Relaxed structures from a DFT study of Ru(acac) adsorbed on Ru/Si-terminated CsCl-type RuSi(110)

They can include metastable forms and reference structures, such as a clean host or a free molecule. Learned potentials proposed many of the starting structures, and made any amorphous part.

A slab (C5H7O2Ru33Si32), relaxed in rev-vdW-DF2 with the first 32 atoms held:
79
Lattice="10.1525 0 0 -3.3842 9.5719 0 0 0 25" pbc="T T F"
Ru 0.846 1.196 6
Si 3.384 1.196 6
Ru 5.922 1.196 6
Si 8.46 1.196 6
Si 0 3.59 6
Ru 2.538 3.59 6
Si 5.076 3.59 6
Ru 7.614 3.59 6
Ru -0.846 5.982 6
Si 1.692 5.982 6
Ru 4.23 5.982 6
Si 6.768 5.982 6
Si -1.692 8.375 6
Ru 0.846 8.375 6
Si 3.384 8.375 6
Ru 5.922 8.375 6
Si 0 0 8.072
Ru 2.538 0 8.072
Si 5.076 0 8.072
Ru 7.614 0 8.072
Ru -0.846 2.393 8.072
Si 1.692 2.393 8.072
Ru 4.23 2.393 8.072
Si 6.768 2.393 8.072
Si -1.692 4.786 8.072
Ru 0.846 4.786 8.072
Si 3.384 4.786 8.072
Ru 5.922 4.786 8.072
Ru -2.538 7.179 8.072
Si 0 7.179 8.072
Ru 2.538 7.179 8.072
Si 5.076 7.179 8.072
Ru 0.831 1.199 10.071
Ru 5.928 1.19 10.084
Ru 2.533 3.597 10.09
Ru 7.603 3.596 10.098
Ru -0.826 5.961 10.104
Ru 4.229 5.983 10.09
Ru 0.834 8.378 10.103
Ru 5.929 8.363 10.099
Si 3.393 1.21 10.161
Si 8.45 1.185 10.171
Si -0.013 3.576 10.156
Si 5.076 3.59 10.169
Si 1.688 5.968 10.227
Si 6.77 5.988 10.203
Si -1.702 8.374 10.191
Si 3.378 8.365 10.179
Ru 2.509 0.109 12.113
Ru 4.258 2.392 12.116
Ru 9.285 2.376 12.106
Ru 5.872 4.78 12.13
Ru -2.503 7.179 12.146
Ru 2.548 7.186 12.14
Ru 4.224 9.548 12.122
Ru 0.821 4.68 12.196
Si 3.319 4.766 12.246
Si 6.763 9.537 12.226
Si 5.098 0.047 12.335
Si 1.725 2.444 12.277
Si 6.768 2.374 12.302
Si 8.313 4.666 12.295
Si 5.12 7.186 12.266
Si 0.077 7.51 12.299
Ru -0.453 5.945 13.852
O 7.999 5.689 14.996
O 0.537 6.285 15.553
C 7.897 5.757 16.274
H 6.14 4.547 16.431
H 5.83 6.286 16.357
C 6.501 5.524 16.786
C 0.12 6.258 16.773
C -1.201 6.023 17.162
H 1.627 7.516 17.619
H 2.005 5.788 17.664
C 1.194 6.52 17.793
H 6.447 5.563 17.88
H -1.427 6.041 18.227
H 0.81 6.463 18.818

A slab (C5H7O2Ru33Si32, net moment 0.3 μB), relaxed in rev-vdW-DF2 with the first 32 atoms held:
79
Lattice="10.1525 0 0 -3.3842 9.5719 0 0 0 25" pbc="T T F"
Ru 0.846 1.196 6
Si 3.384 1.196 6
Ru 5.922 1.196 6
Si 8.46 1.196 6
Si 0 3.59 6
Ru 2.538 3.59 6
Si 5.076 3.59 6
Ru 7.614 3.59 6
Ru -0.846 5.982 6
Si 1.692 5.982 6
Ru 4.23 5.982 6
Si 6.768 5.982 6
Si -1.692 8.375 6
Ru 0.846 8.375 6
Si 3.384 8.375 6
Ru 5.922 8.375 6
Si 0 0 8.072
Ru 2.538 0 8.072
Si 5.076 0 8.072
Ru 7.614 0 8.072
Ru -0.846 2.393 8.072
Si 1.692 2.393 8.072
Ru 4.23 2.393 8.072
Si 6.768 2.393 8.072
Si -1.692 4.786 8.072
Ru 0.846 4.786 8.072
Si 3.384 4.786 8.072
Ru 5.922 4.786 8.072
Ru -2.538 7.179 8.072
Si 0 7.179 8.072
Ru 2.538 7.179 8.072
Si 5.076 7.179 8.072
Ru 0.842 1.205 10.096
Ru 5.9 1.175 10.102
Ru 2.487 3.617 10.118
Ru 7.612 3.575 10.089
Ru -0.834 5.947 10.117
Ru 4.25 5.97 10.066
Ru 0.843 8.333 10.098
Ru 5.916 8.382 10.076
Si 3.385 1.193 10.2
Si 8.455 1.193 10.177
Si -0.006 3.588 10.217
Si 5.095 3.591 10.167
Si 1.698 5.976 10.199
Si 6.767 5.979 10.162
Si -1.695 8.412 10.191
Si 3.389 8.377 10.2
Ru 7.632 0.021 12.133
Ru 9.282 2.381 12.132
Ru 4.22 2.466 12.112
Ru 5.955 4.794 12.126
Ru 2.61 7.125 12.135
Ru 7.577 7.184 12.096
Ru 2.563 0.04 12.15
Si 1.685 2.39 12.244
Si 3.435 4.823 12.186
Si 8.448 4.779 12.218
Si -0.112 7.198 12.176
Si 5.059 7.176 12.242
Si 0.042 0.014 12.273
Si 6.759 2.413 12.317
Ru 0.835 4.82 12.262
Si 5.134 0.256 12.464
Ru 1.123 8.084 13.896
C 0.719 5.03 14.665
H 0.563 3.973 14.904
C 2.018 5.532 15.088
C -0.389 5.873 15.088
O 2.334 6.755 15.059
O -0.368 7.141 15.058
H 2.918 3.575 15.237
H 8.377 4.229 15.277
H 4.024 4.952 15.582
H 7.671 5.86 15.563
C 3.001 4.571 15.696
C -1.597 5.226 15.703
H 2.779 4.47 16.772
H -1.418 5.105 16.785

A slab (C5H7O2Ru33Si32), relaxed in rev-vdW-DF2 with the first 32 atoms held:
79
Lattice="10.1525 0 0 -3.3842 9.5719 0 0 0 25" pbc="T T F"
Ru 0.846 1.196 6
Si 3.384 1.196 6
Ru 5.922 1.196 6
Si 8.46 1.196 6
Si 0 3.59 6
Ru 2.538 3.59 6
Si 5.076 3.59 6
Ru 7.614 3.59 6
Ru -0.846 5.982 6
Si 1.692 5.982 6
Ru 4.23 5.982 6
Si 6.768 5.982 6
Si -1.692 8.375 6
Ru 0.846 8.375 6
Si 3.384 8.375 6
Ru 5.922 8.375 6
Si 0 0 8.072
Ru 2.538 0 8.072
Si 5.076 0 8.072
Ru 7.614 0 8.072
Ru -0.846 2.393 8.072
Si 1.692 2.393 8.072
Ru 4.23 2.393 8.072
Si 6.768 2.393 8.072
Si -1.692 4.786 8.072
Ru 0.846 4.786 8.072
Si 3.384 4.786 8.072
Ru 5.922 4.786 8.072
Ru -2.538 7.179 8.072
Si 0 7.179 8.072
Ru 2.538 7.179 8.072
Si 5.076 7.179 8.072
Ru 5.921 1.191 10.082
Ru 2.53 3.584 10.095
Ru 7.615 3.589 10.076
Ru -0.841 5.985 10.083
Ru 4.226 5.986 10.073
Ru 0.816 8.397 10.121
Ru 5.925 8.386 10.095
Ru 0.88 1.173 10.162
Si 3.389 1.193 10.221
Si 8.452 1.204 10.195
Si -0.011 3.595 10.196
Si 5.077 3.604 10.154
Si 1.696 5.975 10.175
Si 6.755 5.977 10.154
Si -1.687 8.372 10.221
Si 3.393 8.374 10.175
Ru 4.293 2.434 12.107
Ru 0.841 4.809 12.128
Ru 5.91 4.795 12.11
Ru 7.597 7.106 12.108
Ru 2.547 7.172 12.109
Ru 4.207 9.569 12.128
Si 5.088 0.002 12.194
Ru 9.265 2.421 12.193
Si 1.846 2.512 12.233
Si 0.002 7.167 12.194
Si 6.707 9.387 12.233
Si 6.807 2.429 12.274
Si 8.439 4.737 12.273
Si 3.402 4.818 12.332
Si 5.052 7.152 12.332
Ru -0.8 9.539 12.324
Ru 0.61 1.363 13.853
C -0.395 9.255 14.6
H 0.49 8.63 14.757
C 3.162 1.047 15.096
O 2.213 1.884 15.102
C -1.623 8.636 15.094
O -2.728 9.251 15.101
H 5.31 0.979 15.207
H -0.832 6.638 15.211
C 4.461 1.441 15.732
H 4.571 2.533 15.737
H 7.601 6.805 15.718
C -1.562 7.278 15.727
H 4.474 1.074 16.772
H -1.227 7.389 16.773

A slab (C5H7O2Ru33Si32), relaxed in rev-vdW-DF2 with the first 32 atoms held:
79
Lattice="10.1525 0 0 -3.3842 9.5719 0 0 0 25" pbc="T T F"
Ru 0.846 1.196 6
Si 3.384 1.196 6
Ru 5.922 1.196 6
Si 8.46 1.196 6
Si 0 3.59 6
Ru 2.538 3.59 6
Si 5.076 3.59 6
Ru 7.614 3.59 6
Ru -0.846 5.982 6
Si 1.692 5.982 6
Ru 4.23 5.982 6
Si 6.768 5.982 6
Si -1.692 8.375 6
Ru 0.846 8.375 6
Si 3.384 8.375 6
Ru 5.922 8.375 6
Si 0 0 8.072
Ru 2.538 0 8.072
Si 5.076 0 8.072
Ru 7.614 0 8.072
Ru -0.846 2.393 8.072
Si 1.692 2.393 8.072
Ru 4.23 2.393 8.072
Si 6.768 2.393 8.072
Si -1.692 4.786 8.072
Ru 0.846 4.786 8.072
Si 3.384 4.786 8.072
Ru 5.922 4.786 8.072
Ru -2.538 7.179 8.072
Si 0 7.179 8.072
Ru 2.538 7.179 8.072
Si 5.076 7.179 8.072
Ru 0.854 1.193 10.084
Ru 5.922 1.197 10.09
Ru 2.531 3.599 10.102
Ru 7.605 3.592 10.09
Ru -0.853 5.996 10.071
Ru 4.257 5.97 10.105
Ru 0.86 8.373 10.1
Ru 5.912 8.384 10.098
Si 3.392 1.205 10.179
Si 8.46 1.196 10.169
Si -0.01 3.577 10.161
Si 5.088 3.598 10.227
Si 1.69 5.992 10.191
Si 6.776 5.999 10.156
Si -1.684 8.389 10.172
Si 3.38 8.372 10.204
Ru 2.558 0.013 12.122
Ru 7.604 0.05 12.13
Ru -0.837 2.367 12.116
Ru 4.227 2.381 12.14
Ru 0.734 4.777 12.113
Ru 2.55 7.147 12.146
Ru -2.528 7.204 12.107
Si 6.765 2.461 12.247
Ru 6.014 4.845 12.198
Si 0.032 7.196 12.227
Si 0.018 0.007 12.302
Si 1.655 2.357 12.334
Si 3.099 4.604 12.295
Si 8.423 4.738 12.278
Si 5.141 7.358 12.297
Si 1.7 9.529 12.266
Ru 4.393 5.621 13.852
O 4.061 7.306 14.999
O 4.361 4.566 15.548
C 3.919 7.371 16.274
H 2.754 9.16 16.32
H 4.495 9.422 16.477
C 4.206 4.959 16.767
C 3.669 8.764 16.787
C 3.978 6.281 17.157
H 3.508 3.101 17.558
H 5.254 3.349 17.702
C 4.279 3.853 17.782
H 3.565 8.792 17.878
H 3.846 6.481 18.219
H 4.143 4.223 18.805

A slab (C5H7O2Ru33Si32), relaxed in rev-vdW-DF2 with the first 32 atoms held:
79
Lattice="10.1525 0 0 -3.3842 9.5719 0 0 0 25" pbc="T T F"
Ru 0.846 1.196 6
Si 3.384 1.196 6
Ru 5.922 1.196 6
Si 8.46 1.196 6
Si 0 3.59 6
Ru 2.538 3.59 6
Si 5.076 3.59 6
Ru 7.614 3.59 6
Ru -0.846 5.982 6
Si 1.692 5.982 6
Ru 4.23 5.982 6
Si 6.768 5.982 6
Si -1.692 8.375 6
Ru 0.846 8.375 6
Si 3.384 8.375 6
Ru 5.922 8.375 6
Si 0 0 8.072
Ru 2.538 0 8.072
Si 5.076 0 8.072
Ru 7.614 0 8.072
Ru -0.846 2.393 8.072
Si 1.692 2.393 8.072
Ru 4.23 2.393 8.072
Si 6.768 2.393 8.072
Si -1.692 4.786 8.072
Ru 0.846 4.786 8.072
Si 3.384 4.786 8.072
Ru 5.922 4.786 8.072
Ru -2.538 7.179 8.072
Si 0 7.179 8.072
Ru 2.538 7.179 8.072
Si 5.076 7.179 8.072
Ru 0.845 1.197 10.09
Ru 5.942 1.176 10.105
Ru 2.545 3.577 10.099
Ru 7.603 3.592 10.102
Ru -0.84 5.976 10.084
Ru 4.215 5.984 10.071
Ru 0.835 8.382 10.098
Ru 5.917 8.383 10.09
Si 3.386 1.202 10.203
Si 8.457 1.182 10.227
Si -0.006 3.579 10.179
Si 5.066 3.588 10.19
Si 1.682 5.97 10.171
Si 6.776 5.995 10.161
Si -1.692 8.375 10.169
Si 3.371 8.362 10.156
Ru -0.836 2.4 12.14
Ru 4.263 2.394 12.146
Ru 0.84 4.762 12.122
Ru 5.893 4.894 12.113
Ru -2.511 7.178 12.116
Ru 2.518 7.16 12.106
Ru -0.897 9.565 12.129
Si 3.379 4.75 12.226
Ru 4.205 9.467 12.198
Si 6.703 9.552 12.247
Si 1.735 2.4 12.265
Si 6.846 2.72 12.295
Si -1.671 4.833 12.335
Si -0.001 7.159 12.302
Si 5.108 7.23 12.278
Si 1.545 9.449 12.294
Ru 6.31 1.163 13.851
O 4.597 0.923 14.983
O 7.274 1.553 15.556
C 4.469 1.065 16.253
H 2.4 1.592 16.266
H -0.673 9.433 16.442
C 3.064 0.857 16.749
C 6.834 1.596 16.768
C 5.504 1.39 17.143
H 8.381 2.853 17.541
H 2.989 0.957 17.838
H 8.667 1.121 17.759
C 7.892 1.901 17.793
H 5.256 1.476 18.2
H 7.478 1.958 18.806
